Relaxed crystal structures

La2Pd2O5 (P42/m), relaxed in r2SCAN:
{"group": "P4_2/m", "cell": {"a": 6.711, "c": 5.625}, "sites": [["La", "4j", 0.1078, 0.2632, 0], ["Pd", "4j", 0.4052, 0.6898, 0], ["O", "2e", 0, 0, 0.25], ["O", "8k", 0.2018, 0.5944, 0.2423]]}
